Relaxed point defects in La6TeO12 (R-3)

Each is one defect in a periodic cell, named by the atoms that it adds and removes. Nearby atoms may have rearranged, and its site needn't be the most stable one. Unless it was free, the lattice is the bulk crystal's, which may come from another functional.

O in place of one Te atom (La18O37Te2, charge +2, atomic moments summing to 1.8 μB), loosely relaxed in r2SCAN:
57
Lattice="0 0 9.9281 5.1769 8.9666 0 -5.1769 8.9666 0" pbc="T T T"
La 0.875 3.719 0.239
La -2.24 6.242 0.183
La 1.309 7.756 0.152
O -4.311 8.493 0.249
O -1.385 4.13 0.724
O 2.155 5.663 0.733
O -0.881 8.026 0.769
O 0.644 16.232 0.898
O -3.682 10.63 1.124
O -0.443 13.532 2.235
O -1.048 10.74 2.332
O 1.646 11.567 2.332
O 1.403 7.786 2.54
O -2.169 6.297 2.614
O 0.774 4.026 2.668
La 2.39 5.594 3.132
La -1.557 4.119 3.168
La -0.84 8.244 3.177
Te 0.017 11.985 3.362
La -3.578 10.901 3.49
La 0.862 15.667 3.54
La 2.697 9.435 3.618
O -0.807 2.014 4.013
O 3.814 7.304 3.989
O -3.003 8.667 4.04
O -1.598 12.39 4.393
O 1.131 13.22 4.391
O 0.493 10.447 4.485
O 1.583 5.621 5.548
O -1.158 4.757 5.563
O -0.513 7.54 5.564
O 2.946 9.308 5.922
O 0.775 15.919 5.905
O -3.856 10.686 5.996
La 3.565 7.096 6.348
La -0.874 2.317 6.382
La -2.8 8.573 6.411
Te -0.026 5.954 6.616
La -2.396 12.377 6.817
La 1.528 13.844 6.799
La 0.78 9.691 6.86
O -1.432 10.213 7.396
O 2.131 11.654 7.372
O -0.844 14.098 7.369
O 0.46 4.36 7.668
O -1.627 6.316 7.681
O 1.076 7.151 7.691
O 3.727 7.969 8.836
O 4.269 10.236 8.874
O -3.471 8.331 9.073
O -2.115 12.345 9.21
O 1.326 13.706 9.233
O 0.775 9.891 9.278
O 3.797 9.161 9.57
La 2.151 11.66 9.787
La -0.888 14.231 9.751
La -1.61 10.155 9.864

O in place of one Te atom (La18O37Te2, charge -2, atomic moments summing to 1.7 μB), loosely relaxed in r2SCAN:
57
Lattice="0 0 9.9281 5.1769 8.9666 0 -5.1769 8.9666 0" pbc="T T T"
La 1.663 7.832 0.114
O -4.461 8.474 0.056
La 0.843 3.599 0.232
La -2.186 6.248 0.17
O -0.803 8.026 0.716
O -1.363 4.21 0.825
O 2.164 5.606 0.797
O 0.705 16.312 0.875
O 3.096 9.526 1.079
O -3.582 10.538 1.148
O -0.989 10.786 2.243
O 1.645 11.695 2.335
O -0.456 13.602 2.291
O -2.181 6.308 2.615
O 0.762 3.992 2.723
O 1.331 7.675 2.656
La 2.391 5.588 3.13
La -0.838 8.265 3.084
La -1.552 4.113 3.191
Te 0.022 12.01 3.337
La 2.756 9.403 3.448
La -3.627 10.862 3.438
La 0.83 15.656 3.54
O 3.851 7.309 3.907
O -0.805 2.013 4.01
O -3.014 8.645 4.02
O 0.495 10.438 4.411
O -1.618 12.324 4.361
O 1.099 13.231 4.426
O 1.568 5.636 5.54
O -0.584 7.507 5.473
O -1.15 4.735 5.591
O 2.985 9.275 5.94
O -3.857 10.641 5.947
O 0.776 15.918 5.911
La -2.801 8.552 6.378
La -0.888 2.25 6.48
La 3.547 7.072 6.511
Te -0.039 5.994 6.595
La 0.792 9.706 6.796
La -2.44 12.345 6.785
La 1.541 13.825 6.821
O -0.778 13.886 7.208
O -1.449 10.192 7.33
O 2.089 11.635 7.264
O -1.648 6.365 7.644
O 0.999 7.273 7.594
O 0.493 4.487 7.699
O -0.633 2.065 8.845
O 3.601 7.24 8.769
O -3.455 8.333 9.005
O -2.168 12.302 9.128
O 0.762 9.918 9.153
O 1.398 13.727 9.209
La -0.882 14.23 9.67
La -1.557 10.126 9.804
La 2.374 11.502 9.78

O in place of one Te atom (La18O37Te2, charge -4), loosely relaxed in r2SCAN:
57
Lattice="0 0 9.9281 5.1769 8.9666 0 -5.1769 8.9666 0" pbc="T T T"
La 0.783 3.626 0.146
La -2.486 6.457 0.181
La 1.361 7.756 0.183
O -1.434 4.268 0.81
O 2.17 5.638 0.75
O -0.846 8.035 0.849
O 3.24 9.215 0.877
O -3.619 10.675 1.14
O 0.627 15.653 1.166
O -0.57 13.357 2.247
O 1.637 11.535 2.284
O -1.025 10.624 2.351
O 0.762 4.043 2.727
O -2.088 6.301 2.746
O 1.355 7.67 2.653
La -1.553 4.094 3.125
La 2.406 5.56 3.101
La -0.858 8.239 3.201
Te 0.03 11.891 3.338
La -3.581 10.855 3.394
La 0.869 15.648 3.411
La 2.791 9.359 3.489
O -0.784 1.955 3.877
O 3.825 7.258 4.024
O -3.058 8.657 3.952
O 0.576 10.366 4.432
O -1.556 12.259 4.422
O 1.115 13.171 4.351
O -1.043 4.758 5.496
O 1.643 5.733 5.473
O -0.504 7.566 5.582
O 3.042 9.292 5.904
O -3.842 10.686 5.986
O 0.78 15.942 5.964
La 3.633 7.122 6.424
La -0.83 2.359 6.488
La -2.779 8.586 6.528
Te 0.041 5.976 6.576
La 0.836 9.671 6.816
La -2.356 12.376 6.788
La 1.546 13.854 6.776
O -1.314 10.327 7.219
O 2.049 11.643 7.187
O -0.798 14.069 7.306
O 0.656 4.454 7.562
O -1.54 6.189 7.649
O 1.12 7.195 7.647
O -0.709 2.333 8.726
O -2.942 8.419 8.765
O 3.681 7.66 9.022
O -2.157 12.318 9.124
O 1.379 13.644 9.097
O 0.784 9.861 9.172
La 2.414 11.537 9.665
O 4.217 8.787 9.78
La -1.694 10.091 9.778
La -0.796 14.248 9.815

O in place of one Te atom (La18O37Te2, charge -6), loosely relaxed in r2SCAN:
57
Lattice="0 0 9.9281 5.1769 8.9666 0 -5.1769 8.9666 0" pbc="T T T"
La 0.749 3.67 0.123
La 1.64 7.864 0.145
La -2.497 6.537 0.18
O -1.439 4.318 0.793
O 2.146 5.615 0.766
O -0.77 8.026 0.768
O 2.889 9.526 1.114
O -3.562 10.78 1.106
O 0.443 15.693 1.171
O -4.136 8.043 1.497
O -0.599 13.428 2.231
O -0.981 10.662 2.269
O 1.61 11.727 2.301
O 0.734 4.042 2.729
O -2.109 6.312 2.734
O 1.329 7.613 2.692
La -1.57 4.122 3.12
La 2.415 5.57 3.089
La -0.847 8.259 3.103
La -3.646 10.826 3.336
Te -0.009 11.958 3.309
La 2.766 9.383 3.359
La 0.876 15.753 3.515
O -0.8 1.992 3.907
O 3.832 7.287 3.957
O -2.958 8.714 4.056
O -1.648 12.248 4.342
O 0.545 10.417 4.386
O 1.023 13.21 4.4
O -1.102 4.745 5.504
O 1.592 5.694 5.47
O -0.562 7.532 5.494
O 3.035 9.297 5.963
O -3.885 10.666 5.968
O 0.774 15.968 5.976
La -0.875 2.305 6.496
La 3.576 7.106 6.494
La -2.763 8.589 6.505
Te -0.012 5.994 6.553
La -2.431 12.365 6.708
La 0.832 9.698 6.765
La 1.545 13.851 6.781
O -1.334 10.351 7.169
O 2.045 11.655 7.181
O -0.777 13.918 7.153
O 0.595 4.485 7.57
O -1.592 6.221 7.624
O 1.013 7.258 7.58
O -0.714 2.257 8.747
O 3.583 7.247 8.748
O -2.917 8.449 8.751
O -2.227 12.322 9.036
O 0.754 9.911 9.091
O 1.355 13.723 9.104
La -0.906 14.225 9.642
La -1.665 10.096 9.74
La 2.409 11.504 9.736

O in place of one Te atom (La18O37Te2, charge -8), loosely relaxed in r2SCAN:
57
Lattice="0 0 9.9281 5.1769 8.9666 0 -5.1769 8.9666 0" pbc="T T T"
La 0.82 3.69 0.179
La -2.394 6.437 0.185
La 1.594 7.887 0.198
O 2.223 5.67 0.799
O -0.767 8.016 0.84
O -1.373 4.287 0.851
O 2.914 9.471 1.158
O -3.599 10.725 1.163
O 0.726 15.671 1.165
O -0.619 13.396 2.245
O -0.964 10.65 2.307
O 1.618 11.74 2.321
O 0.766 4.089 2.824
O -2.011 6.299 2.844
O 1.32 7.589 2.788
La -1.552 4.065 3.226
La 2.476 5.579 3.187
La -0.835 8.292 3.232
Te 0.006 11.948 3.345
La 2.75 9.391 3.414
La -3.603 10.879 3.418
La 0.905 15.654 3.426
O -0.726 1.919 3.858
O 3.929 7.336 3.912
O -3.092 8.681 3.889
O 0.591 10.471 4.431
O -1.608 12.203 4.382
O 0.967 13.26 4.394
O -1.501 4.214 5.585
O 2.211 5.569 5.552
O -0.662 8.073 5.599
O 2.944 9.288 5.776
O 0.874 15.909 5.946
O -3.823 10.704 5.96
La 3.716 7.122 6.441
La -0.884 2.172 6.547
La -2.751 8.618 6.535
Te 0.039 5.957 6.566
La -2.351 12.445 6.794
La 1.64 13.758 6.801
La 0.831 9.61 6.854
O -1.327 10.375 7.295
O 2.063 11.541 7.335
O -0.685 13.969 7.324
O 0.674 4.453 7.619
O -1.588 6.179 7.641
O 1.041 7.198 7.666
O 3.372 8.622 8.262
O -0.611 2.332 8.815
O -2.915 8.418 8.803
O 3.753 7.368 8.919
O 0.695 9.922 9.236
O -2.133 12.352 9.177
O 1.436 13.624 9.177
La -1.662 10.088 9.779
La 2.493 11.431 9.769
La -0.747 14.256 9.789

O in place of one Te atom (La18O37Te2, charge +3, atomic moments summing to 0.8 μB), loosely relaxed in r2SCAN:
57
Lattice="0 0 9.9281 5.1769 8.9666 0 -5.1769 8.9666 0" pbc="T T T"
La 1.315 7.742 0.125
La 0.873 3.752 0.227
La -2.235 6.233 0.161
O -4.248 8.456 0.374
O -1.372 4.145 0.708
O 2.143 5.65 0.711
O -0.883 8.03 0.718
O 0.597 16.195 0.888
O -3.617 10.533 1.174
O -1.116 10.796 2.293
O 1.616 11.579 2.3
O -0.46 13.567 2.255
O 1.398 7.798 2.512
O 0.779 3.996 2.642
O -2.19 6.307 2.579
La 2.371 5.601 3.134
La -0.855 8.267 3.143
La -1.558 4.133 3.168
Te -0.004 11.999 3.35
La 2.692 9.437 3.609
La -3.591 10.912 3.605
La 0.852 15.647 3.562
O -0.808 2.029 4.017
O 3.807 7.308 3.992
O -3.007 8.666 4.049
O 0.45 10.42 4.427
O -1.609 12.393 4.407
O 1.126 13.203 4.398
O 1.581 5.601 5.546
O -0.507 7.543 5.54
O -1.161 4.755 5.566
O 2.937 9.311 5.909
O 0.771 15.915 5.922
O -3.86 10.685 6.022
La 3.561 7.095 6.347
La -0.891 2.318 6.39
La -2.781 8.552 6.396
Te -0.029 5.964 6.605
La 0.774 9.693 6.825
La -2.402 12.398 6.825
La 1.517 13.832 6.797
O -1.43 10.213 7.404
O 2.136 11.649 7.37
O -0.853 14.1 7.392
O 0.447 4.388 7.692
O -1.636 6.352 7.663
O 1.089 7.172 7.659
O 3.759 8 8.88
O 4.293 10.234 8.88
O -3.572 8.365 9.127
O -2.138 12.327 9.223
O 1.328 13.696 9.235
O 0.808 9.878 9.259
O 3.953 9.147 9.611
La -1.502 10.16 9.811
La 2.174 11.658 9.781
La -0.885 14.198 9.765

O in place of one Te atom (La18O37Te2, charge +1, atomic moments summing to 0.9 μB), loosely relaxed in r2SCAN:
57
Lattice="0 0 9.9281 5.1769 8.9666 0 -5.1769 8.9666 0" pbc="T T T"
La -2.208 6.227 0.208
La 1.324 7.77 0.167
La 0.867 3.667 0.26
O 2.184 5.669 0.743
O -1.397 4.114 0.775
O -0.866 8.014 0.802
O 0.702 16.16 0.888
O -3.657 10.652 1.148
O -0.446 13.505 2.23
O -1.027 10.71 2.35
O 1.649 11.551 2.348
O 1.406 7.777 2.562
O 0.766 4.052 2.697
O -2.16 6.289 2.651
La 2.398 5.596 3.146
La -1.561 4.106 3.195
La -0.839 8.238 3.197
La -3.573 10.893 3.439
Te 0.018 11.972 3.372
La 0.87 15.682 3.536
La 2.691 9.436 3.63
O -0.804 1.999 4.01
O 3.825 7.302 4.015
O -3.006 8.658 4.036
O -1.597 12.382 4.392
O 1.123 13.225 4.391
O 0.497 10.446 4.508
O -1.145 4.751 5.572
O 1.604 5.635 5.557
O -0.5 7.535 5.582
O 2.939 9.315 5.909
O 0.775 15.931 5.906
O -3.863 10.678 6.017
La -0.88 2.312 6.406
La 3.572 7.123 6.384
La -2.784 8.583 6.408
Te -0.009 5.944 6.624
La -2.392 12.369 6.815
La 1.532 13.848 6.799
La 0.783 9.689 6.891
O 2.078 11.66 7.339
O -1.437 10.208 7.398
O -0.839 14.11 7.372
O 0.481 4.343 7.655
O -1.596 6.293 7.696
O 1.093 7.136 7.706
O 3.51 8.297 8.809
O -0.866 1.542 8.886
O -3.347 8.249 9.021
O -2.115 12.341 9.201
O 1.349 13.705 9.217
O 0.734 9.903 9.3
O 3.885 9.402 9.63
O -4.586 8.052 9.671
La 2.169 11.629 9.768
La -0.873 14.209 9.759
La -1.677 10.14 9.904

O in place of one Te atom (La18O37Te2, charge -1, atomic moments summing to 2.5 μB), loosely relaxed in r2SCAN:
57
Lattice="0 0 9.9281 5.1769 8.9666 0 -5.1769 8.9666 0" pbc="T T T"
O -4.518 8.413 0.016
La 1.583 7.815 0.13
La 0.874 3.65 0.236
La -2.19 6.249 0.153
O -0.822 8.033 0.719
O -1.363 4.199 0.788
O 2.185 5.621 0.796
O 0.696 16.275 0.864
O 3.116 9.476 1.064
O -3.629 10.573 1.114
O -1.013 10.772 2.257
O 1.641 11.642 2.307
O -0.444 13.584 2.276
O -2.19 6.302 2.595
O 1.334 7.669 2.65
O 0.764 3.999 2.709
La 2.391 5.576 3.15
La -0.841 8.252 3.101
La -1.556 4.116 3.164
Te 0.02 11.994 3.335
La -3.616 10.857 3.42
La 2.736 9.38 3.496
La 0.836 15.646 3.545
O -0.813 2.009 3.997
O 3.838 7.291 3.979
O -3.02 8.636 4.011
O 0.495 10.426 4.415
O -1.607 12.332 4.367
O 1.121 13.208 4.406
O -0.56 7.525 5.493
O -1.149 4.745 5.564
O 1.584 5.629 5.558
O 2.975 9.287 5.927
O -3.85 10.659 5.929
O 0.782 15.912 5.917
La -0.88 2.274 6.399
La -2.794 8.561 6.367
La 3.561 7.09 6.504
Te -0.038 5.988 6.591
La 0.786 9.701 6.816
La -2.428 12.358 6.792
La 1.541 13.816 6.809
O -0.79 13.946 7.249
O 2.125 11.628 7.295
O -1.449 10.198 7.351
O -1.651 6.36 7.635
O 1.019 7.24 7.618
O 0.466 4.456 7.684
O -0.535 2.032 8.826
O 3.629 7.41 8.831
O -3.491 8.324 9.012
O -2.136 12.332 9.148
O 0.755 9.931 9.186
O 1.387 13.703 9.21
La -0.869 14.255 9.695
La -1.588 10.141 9.819
La 2.362 11.524 9.76

O in place of one Te atom (La18O37Te2, charge -3, atomic moments summing to 0.9 μB), loosely relaxed in r2SCAN:
57
Lattice="0 0 9.9281 5.1769 8.9666 0 -5.1769 8.9666 0" pbc="T T T"
La 0.805 3.618 0.162
La -2.515 6.468 0.169
La 1.302 7.74 0.183
O 2.19 5.661 0.728
O -1.424 4.263 0.774
O -0.862 8.03 0.847
O 3.33 9.239 0.856
O -3.64 10.659 1.145
O 0.574 15.697 1.139
O -0.56 13.348 2.229
O 1.642 11.515 2.28
O -1.032 10.616 2.361
O 1.371 7.696 2.622
O 0.762 4.049 2.699
O -2.103 6.303 2.72
La -1.557 4.106 3.113
La 2.407 5.563 3.095
La -0.859 8.234 3.212
Te 0.029 11.889 3.337
La -3.571 10.859 3.405
La 0.869 15.653 3.396
La 2.768 9.379 3.545
O -0.793 1.969 3.908
O 3.815 7.263 4.018
O -3.054 8.656 3.953
O 1.123 13.169 4.336
O 0.577 10.373 4.447
O -1.553 12.278 4.42
O -1.057 4.753 5.493
O 1.639 5.692 5.489
O -0.482 7.556 5.589
O 3.04 9.287 5.918
O 0.778 15.936 5.942
O -3.838 10.685 5.979
La 3.638 7.1 6.372
La -0.824 2.35 6.462
La -2.772 8.58 6.529
Te 0.033 5.957 6.583
La 0.836 9.665 6.833
La -2.363 12.372 6.793
La 1.546 13.852 6.757
O -1.309 10.324 7.236
O 2.07 11.645 7.203
O -0.807 14.086 7.327
O 0.599 4.407 7.577
O -1.554 6.194 7.645
O 1.13 7.16 7.668
O -0.689 2.178 8.768
O -2.966 8.42 8.767
O 3.737 7.833 9.007
O -2.155 12.317 9.134
O 1.371 13.637 9.098
O 0.81 9.853 9.202
La 2.384 11.579 9.661
O 4.278 8.849 9.812
La -1.717 10.089 9.783
La -0.794 14.216 9.816

O in place of one Te atom (La18O37Te2, charge -5, atomic moments summing to 0.9 μB), loosely relaxed in r2SCAN:
57
Lattice="0 0 9.9281 5.1769 8.9666 0 -5.1769 8.9666 0" pbc="T T T"
La 0.761 3.63 0.131
La -2.401 6.482 0.118
La 1.643 7.858 0.156
O -1.414 4.315 0.78
O 2.154 5.604 0.778
O -0.769 8.017 0.773
O 2.902 9.498 1.136
O -3.603 10.691 1.107
O 0.418 15.992 1.053
O -4.056 8.148 1.467
O -0.986 10.736 2.236
O 1.627 11.744 2.312
O -0.504 13.551 2.261
O 0.735 4.026 2.72
O -2.205 6.326 2.666
O 1.303 7.611 2.717
La -1.563 4.134 3.115
La 2.397 5.569 3.1
La -0.867 8.264 3.094
Te 0.003 11.993 3.305
La 2.738 9.401 3.384
La -3.668 10.831 3.365
La 0.835 15.678 3.607
O -0.819 2.007 3.913
O 3.84 7.294 3.944
O -3.004 8.669 4.029
O -1.646 12.3 4.314
O 0.512 10.439 4.382
O 1.044 13.222 4.426
O -1.099 4.748 5.499
O 1.602 5.688 5.475
O -0.573 7.519 5.493
O -3.873 10.663 5.934
O 3.027 9.283 5.961
O 0.774 15.933 5.954
La -0.869 2.296 6.496
La 3.562 7.094 6.512
La -2.774 8.58 6.505
Te -0.004 5.982 6.553
La -2.427 12.361 6.704
La 0.82 9.692 6.768
La 1.548 13.827 6.814
O -1.349 10.335 7.171
O 2.049 11.642 7.194
O -0.774 13.903 7.169
O 0.6 4.471 7.574
O -1.584 6.204 7.635
O 1.021 7.251 7.579
O -0.719 2.233 8.748
O -2.922 8.419 8.744
O 3.602 7.213 8.77
O -2.22 12.303 9.049
O 0.759 9.898 9.093
O 1.353 13.726 9.151
La -0.922 14.175 9.638
La -1.653 10.074 9.719
La 2.412 11.48 9.751

La in place of one O atom (La19O35Te3, charge +1), loosely relaxed in r2SCAN:
57
Lattice="0 0 9.9281 5.1769 8.9666 0 -5.1769 8.9666 0" pbc="T T T"
La 0.895 3.928 0
La -2.312 6.265 0.202
La 1.443 7.936 0.226
O 2.151 5.715 0.652
O -0.86 8.024 0.692
O 0.596 16.068 0.947
O -1.548 4.072 0.951
O -3.741 10.354 1.092
O 2.591 9.686 1.342
La -0.72 1.916 1.587
O -1.213 10.714 2.243
O -0.598 13.685 2.228
O 0.769 3.878 2.581
O -2.19 6.376 2.599
O 1.221 7.521 2.66
La 2.377 5.549 3.091
La -0.898 8.323 3.091
Te 0.069 11.999 3.209
La -1.446 4.458 3.474
La -3.289 10.94 3.521
La 0.763 15.652 3.452
La 2.499 9.217 3.743
O -1.085 2.044 3.871
O 3.732 7.239 4.012
O -3.094 8.697 3.961
O 1.335 13.389 4.295
O 0.403 10.237 4.411
O -1.422 12.365 4.396
O 1.527 5.62 5.484
O -0.592 7.486 5.521
O -1.137 4.712 5.757
O -3.865 10.736 5.846
O 0.724 15.941 5.874
O 3.011 9.254 6.085
La -2.848 8.567 6.338
La 3.553 7.022 6.426
La -0.888 2.233 6.529
Te 0.009 6.018 6.65
La 1.524 13.89 6.706
La 0.7 9.649 6.766
La -2.374 12.358 6.764
O 1.996 11.648 7.168
O -1.5 10.225 7.292
O -0.805 13.955 7.28
O 1.135 7.246 7.626
O 0.617 4.495 7.682
O -1.539 6.345 7.763
O -3.567 8.445 8.73
O 3.981 7.542 8.82
O -0.762 2.008 8.908
O 0.63 9.93 9.12
O 1.362 13.738 9.12
O -2.209 12.308 9.173
La 2.127 11.595 9.476
La -1.691 10.075 9.747
La -0.851 14.166 9.735
Te 0.072 17.555 9.784

La in place of one O atom (La19O35Te3, charge +3), loosely relaxed in r2SCAN:
57
Lattice="0 0 9.9281 5.1769 8.9666 0 -5.1769 8.9666 0" pbc="T T T"
La -1.254 10.137 0.016
La -2.437 6.494 0.124
Te 4.885 8.82 0.08
La 1.538 7.789 0.189
La 0.835 4.046 0.368
O -1.397 4.317 0.694
O -0.775 8.026 0.733
O 2.266 5.682 0.853
O -4.171 10.458 0.917
O 3.364 9.338 1.096
O 0.426 16.408 1.127
O 1.558 11.583 2.234
O -1.117 10.72 2.306
O -0.474 13.518 2.273
O -2.238 6.341 2.552
O 1.351 7.659 2.621
O 0.764 4.028 2.689
La -1.622 4.18 3.08
La -0.832 8.186 3.141
La 2.422 5.597 3.23
La -3.682 10.788 3.34
Te 0.003 11.958 3.333
La 2.687 9.354 3.501
La 0.805 15.658 3.52
O -0.849 2.034 3.868
O -3.004 8.658 3.996
O 3.812 7.296 4.084
O -1.653 12.32 4.318
O 0.467 10.417 4.433
O 1.117 13.147 4.412
O -1.089 4.82 5.455
O 1.698 5.568 5.634
O -0.358 7.503 5.556
O 2.96 9.33 5.933
O 0.851 15.894 5.94
O -3.973 10.577 6.035
La -0.999 2.412 6.101
La -2.554 8.334 6.322
La 3.676 7.179 6.488
La -2.255 12.543 6.548
Te 0.047 5.905 6.629
La 0.825 9.709 6.817
La 1.563 13.811 6.818
O -0.767 13.988 7.306
O -1.468 10.285 7.365
O 2.245 11.617 7.409
O 0.455 4.217 7.603
O -1.583 6.252 7.633
O 1.102 7.065 7.757
La -3.795 10.606 8.3
O -3.241 8.515 8.781
O 3.832 7.479 8.995
O 0.866 9.915 9.219
O -2.302 12.253 9.184
O 1.35 13.685 9.237
La 2.329 11.65 9.81
La -0.859 14.141 9.766

La in place of one O atom (La19O35Te3, charge +5), loosely relaxed in r2SCAN:
57
Lattice="0 0 9.9281 5.1769 8.9666 0 -5.1769 8.9666 0" pbc="T T T"
Te 0.053 17.735 -0.001
La -2.317 6.395 0.127
La 1.541 7.905 0.187
O -1.418 4.155 0.666
O -0.774 8.024 0.721
O 2.158 5.695 0.814
O 0.601 16.167 0.935
O -4.068 9.958 1.206
O 3.703 8.932 1.306
La -0.913 2.192 1.676
O -0.233 13.428 2.13
O -0.939 10.753 2.212
O 1.924 11.476 2.432
O -2.188 6.351 2.606
O 1.317 7.586 2.707
O 0.579 3.609 2.764
La -0.845 8.267 3.108
La 2.334 5.486 3.222
Te 0.155 11.955 3.305
La 0.732 15.772 3.423
La -1.675 4.5 3.511
La -3.156 10.845 3.519
La 2.596 9.129 3.638
O -3.022 8.655 4
O 3.699 7.124 4.059
O -1.454 12.386 4.337
O 0.501 10.382 4.399
O 1.224 13.204 4.353
O 1.562 5.597 5.543
O -0.495 7.511 5.506
O -1.14 4.698 5.713
O -3.94 10.782 5.748
O 0.76 15.919 5.837
O 3.139 9.42 5.868
La -2.818 8.54 6.402
La 3.619 7.098 6.487
Te 0.013 6.019 6.639
La 1.511 13.89 6.744
La -0.809 2.256 6.818
La 0.799 9.685 6.798
La -2.346 12.382 6.762
O -1.411 10.244 7.277
O -0.836 14.026 7.338
O 2.111 11.658 7.375
O 0.533 4.431 7.685
O -1.578 6.395 7.683
O 1.15 7.197 7.69
O -3.602 8.647 8.795
O 4.016 7.756 8.865
O 1.327 13.842 9.105
O -0.616 1.55 9.213
O 0.713 9.904 9.183
O -2.181 12.299 9.229
La -1.621 10.062 9.706
La 1.868 11.779 9.672
La -0.846 14.294 9.757
La 0.945 4.031 9.898

La in place of one O atom (La19O35Te3, charge -1), loosely relaxed in r2SCAN:
57
Lattice="0 0 9.9281 5.1769 8.9666 0 -5.1769 8.9666 0" pbc="T T T"
La 0.945 3.933 0.031
La -2.306 6.228 0.213
La 1.415 7.927 0.239
O 2.154 5.73 0.641
O -0.884 7.997 0.669
O -1.527 4.038 0.926
O 0.658 16.055 0.89
O -3.741 10.519 1.056
O 2.574 9.686 1.343
La -0.728 1.949 1.632
O -1.195 10.672 2.215
O -0.592 13.734 2.214
O 0.759 3.922 2.619
O -2.15 6.36 2.643
O 1.188 7.495 2.718
La -0.931 8.365 3.13
La 2.45 5.543 3.153
Te 0.136 12.004 3.163
La 0.782 15.647 3.411
La -3.251 10.995 3.494
La -1.409 4.453 3.578
La 2.503 9.2 3.734
O -3.211 8.743 3.843
O -1.079 2.021 3.878
O 3.798 7.302 3.95
O 1.302 13.336 4.24
O -1.361 12.321 4.34
O 0.521 10.37 4.355
O 2.135 5.427 5.483
O -0.802 8.033 5.498
O -1.44 4.322 5.809
O -3.868 10.807 5.788
O 0.77 15.878 5.822
O 2.949 9.217 6.053
La -2.901 8.633 6.299
La 3.601 7 6.409
La -0.927 2.167 6.524
Te -0.025 6.015 6.668
La 0.614 9.611 6.739
La -2.373 12.434 6.746
La 1.548 13.824 6.708
O 1.946 11.574 7.229
O -1.542 10.258 7.334
O -0.76 13.973 7.357
O 0.578 4.443 7.715
O 1.122 7.251 7.688
O -1.619 6.334 7.757
O -3.636 8.545 8.707
O 3.95 7.602 8.846
O -0.764 1.761 8.93
O 0.593 9.901 9.135
O -2.171 12.338 9.212
O 1.38 13.686 9.152
La 2.104 11.533 9.491
La -1.718 10.073 9.734
La -0.825 14.21 9.745
Te 0.032 17.615 9.8

La in place of one O atom (La19O35Te3, charge -3), loosely relaxed in r2SCAN:
57
Lattice="0 0 9.9281 5.1769 8.9666 0 -5.1769 8.9666 0" pbc="T T T"
La -2.38 6.554 0.117
La 1.63 7.908 0.108
La 0.83 3.764 0.235
O -1.361 4.453 0.656
O 2.159 5.67 0.655
O -0.698 8.113 0.655
O 3.201 9.571 1.078
O -3.657 10.575 1.145
O 0.556 16.012 1.118
Te 0.037 0.09 1.156
O -0.965 10.709 2.201
O 1.676 11.799 2.191
O -0.604 13.53 2.177
O -2.118 6.494 2.535
O 1.467 7.658 2.532
O 0.718 4.023 2.579
La -1.65 4.302 3.083
La 2.404 5.516 3.101
La -0.672 8.329 3.071
Te 0.023 12.021 3.237
La 2.825 9.362 3.495
La -3.684 10.902 3.533
La 0.912 15.842 3.53
O -0.874 2.163 3.971
O 3.809 7.215 4.054
O -2.842 8.759 4.057
O -2.103 12.361 4.317
O 0.782 9.851 4.392
O 1.441 13.814 4.367
O -1.146 4.818 5.48
O 1.664 5.505 5.546
O -0.366 7.406 5.494
O 3.318 9.345 6.172
O -3.948 10.594 6.178
La -0.951 2.602 6.265
O 0.729 16.309 6.269
La 3.404 6.956 6.385
La -2.384 8.509 6.367
Te 0.032 5.939 6.684
La 0.997 9.721 6.741
La -2.334 12.302 6.66
La 1.54 14.028 6.719
O -1.195 10.357 7.167
O 2.079 11.786 7.156
O -0.788 13.954 7.163
O -1.737 6.439 7.596
O 1.176 7.393 7.612
La 0.065 0.133 8.061
O -0.563 2.337 8.666
O 3.793 7.451 8.764
O -3.004 8.667 8.779
O -2.254 12.351 9.06
O 0.884 10.03 9.164
O 1.363 13.79 9.153
La -1.444 10.201 9.704
La 2.419 11.718 9.67
La -0.853 14.271 9.673

La in place of one O atom (La19O35Te3, charge +2, atomic moments summing to 0.4 μB), loosely relaxed in r2SCAN:
57
Lattice="0 0 9.9281 5.1769 8.9666 0 -5.1769 8.9666 0" pbc="T T T"
La -2.443 6.486 0.126
Te 4.819 8.716 0.095
La 1.494 7.766 0.196
La 0.823 4.04 0.355
O -1.408 4.338 0.713
O -0.786 8.038 0.74
O 2.28 5.682 0.847
O -4.057 10.61 0.962
O 3.336 9.268 1.124
O 0.364 16.242 1.117
O 1.584 11.582 2.238
O -1.091 10.719 2.29
O -0.471 13.507 2.27
O -2.237 6.35 2.567
O 1.339 7.661 2.633
O 0.751 4.071 2.702
La -1.618 4.174 3.093
La -0.844 8.207 3.139
La 2.428 5.601 3.222
La -3.674 10.827 3.329
Te 0.013 11.954 3.326
La 2.685 9.371 3.516
La 0.811 15.657 3.523
O -0.83 2.026 3.875
O -3.023 8.679 3.981
O 3.814 7.302 4.073
O -1.64 12.312 4.325
O 0.472 10.41 4.423
O 1.118 13.155 4.403
O -1.083 4.82 5.453
O -0.374 7.514 5.538
O 1.699 5.592 5.62
O 2.959 9.324 5.916
O 0.84 15.92 5.939
O -3.957 10.593 6.104
La -0.997 2.411 6.157
La -2.562 8.382 6.328
La 3.66 7.168 6.468
Te 0.043 5.922 6.617
La -2.285 12.5 6.586
La 0.829 9.698 6.816
La 1.548 13.83 6.807
O -1.407 10.305 7.346
O 2.167 11.637 7.346
O -0.779 13.996 7.3
O 0.467 4.278 7.61
O -1.587 6.261 7.617
O 1.091 7.105 7.736
La -3.858 10.535 8.441
O -3.128 8.473 8.751
O 3.794 7.455 8.974
O 0.898 9.902 9.227
O -2.294 12.27 9.156
O 1.364 13.676 9.217
La 2.391 11.629 9.755
La -0.849 14.1 9.767
La -1.24 10.158 9.903
